Relaxed crystal structures

Ca5Ni17Ge8 (Amm2), relaxed in r2SCAN:
{"group": "Amm2", "cell": {"a": 3.987, "b": 25.004, "c": 8.922}, "sites": [["Ca", "2a", 0, 0, 0], ["Ca", "4d", 0, 0.1946, 0.2344], ["Ca", "4e", 0.5, 0.105, 0.5056], ["Ni", "2b", 0.5, 0, 0.2901], ["Ni", "4d", 0, 0.0486, 0.6963], ["Ni", "4d", 0, 0.0631, 0.2687], ["Ni", "4d", 0, 0.1118, 0.0187], ["Ni", "4d", 0, 0.2015, 0.576], ["Ni", "4d", 0, 0.2137, 0.9181], ["Ni", "4e", 0.5, 0.0848, 0.8533], ["Ni", "4e", 0.5, 0.1658, 0.0037], ["Ni", "4e", 0.5, 0.1983, 0.747], ["Ge", "2a", 0, 0, 0.4594], ["Ge", "2b", 0.5, 0, 0.738], ["Ge", "4d", 0, 0.1378, 0.7643], ["Ge", "4e", 0.5, 0.085, 0.1459], ["Ge", "4e", 0.5, 0.2402, 0.499]]}

LaBi3Te6 (C2/m), relaxed in r2SCAN:
{"group": "C2/m", "cell": {"a": 15.519, "b": 8.953, "c": 11.224, "beta": 103.38}, "sites": [["La", "4i", 0.1963, 0, 0.1786], ["Bi", "4i", 0.6963, 0, 0.1955], ["Bi", "8j", 0.4503, 0.2453, 0.1945], ["Te", "2a", 0, 0, 0], ["Te", "2b", 0, 0.5, 0], ["Te", "4e", 0.25, 0.25, 0], ["Te", "4i", 0.3951, 0, 0.345], ["Te", "4i", 0.8909, 0, 0.3448], ["Te", "8j", 0.6391, 0.2439, 0.347]]}

Rb2Zn5As4 (Cmcm), relaxed in r2SCAN:
{"group": "Cmcm", "cell": {"a": 11.647, "b": 7.105, "c": 11.745}, "sites": [["Rb", "8e", 0.2174, 0, 0], ["Zn", "4c", 0, 0.0111, 0.25], ["Zn", "8f", 0, 0.344, 0.6082], ["Zn", "8g", 0.1442, 0.3845, 0.25], ["As", "8f", 0, 0.2819, 0.0999], ["As", "8g", 0.1559, 0.7583, 0.25]]}

Zn3As2 (P42/nmc), relaxed in r2SCAN:
{"group": "P4_2/nmc", "origin": 1, "cell": {"a": 8.319, "c": 11.728}, "sites": [["Zn", "8g", 0, 0.221, 0.1112], ["Zn", "8g", 0, 0.2804, 0.3865], ["Zn", "8g", 0, 0.2476, 0.6448], ["As", "4c", 0, 0, 0.2487], ["As", "4d", 0, 0.5, 0.2463], ["As", "8f", 0.2515, 0.2515, 0]]}

Rb2Zn5As4 (Cmcm), relaxed in r2SCANh:
{"group": "Cmcm", "cell": {"a": 11.64, "b": 7.09, "c": 11.738}, "sites": [["Rb", "8e", 0.2174, 0, 0], ["Zn", "4c", 0, 0.0117, 0.25], ["Zn", "8f", 0, 0.3443, 0.6083], ["Zn", "8g", 0.144, 0.3848, 0.25], ["As", "8f", 0, 0.2815, 0.0996], ["As", "8g", 0.1559, 0.7587, 0.25]]}

Ag3BiTe3 (R-3), relaxed in r2SCAN:
{"group": "R-3", "cell": {"a": 7.819, "c": 22.832}, "sites": [["Ag", "18f", 0.0051, 0.3619, 0.3659], ["Bi", "6c", 0, 0, 0.1677], ["Te", "18f", 0.0027, 0.6779, 0.4249]]}

TlNd3Te2 (Pnma), relaxed in r2SCAN:
{"group": "Pnma", "cell": {"a": 8.999, "b": 6.378, "c": 13.545}, "sites": [["Tl", "4c", 0.1264, 0.25, 0.0862], ["Nd", "4c", 0.3679, 0.25, 0.9195], ["Nd", "4c", 0.3778, 0.25, 0.5819], ["Nd", "4c", 0.3763, 0.25, 0.2501], ["Te", "4c", 0.124, 0.25, 0.4171], ["Te", "4c", 0.1241, 0.25, 0.7466]]}

TlNd3Te2 (C2/m), relaxed in r2SCAN:
{"group": "C2/m", "cell": {"a": 7.813, "b": 13.491, "c": 7.861, "beta": 109.28}, "sites": [["Tl", "4g", 0, 0.1676, 0], ["Te", "2b", 0, 0.5, 0], ["Te", "2c", 0, 0, 0.5], ["Te", "4h", 0, 0.6634, 0.5], ["Nd", "4i", 0.2408, 0, 0.2405], ["Nd", "8j", 0.2501, 0.3306, 0.2423]]}

Rb2Zn5Sb4 (Cmcm), relaxed in r2SCAN:
{"group": "Cmcm", "cell": {"a": 12.412, "b": 7.606, "c": 12.473}, "sites": [["Rb", "8e", 0.2233, 0, 0], ["Zn", "4c", 0, 0.0088, 0.25], ["Zn", "8f", 0, 0.3401, 0.6093], ["Zn", "8g", 0.1417, 0.3952, 0.25], ["Sb", "8f", 0, 0.2786, 0.0999], ["Sb", "8g", 0.1584, 0.7613, 0.25]]}
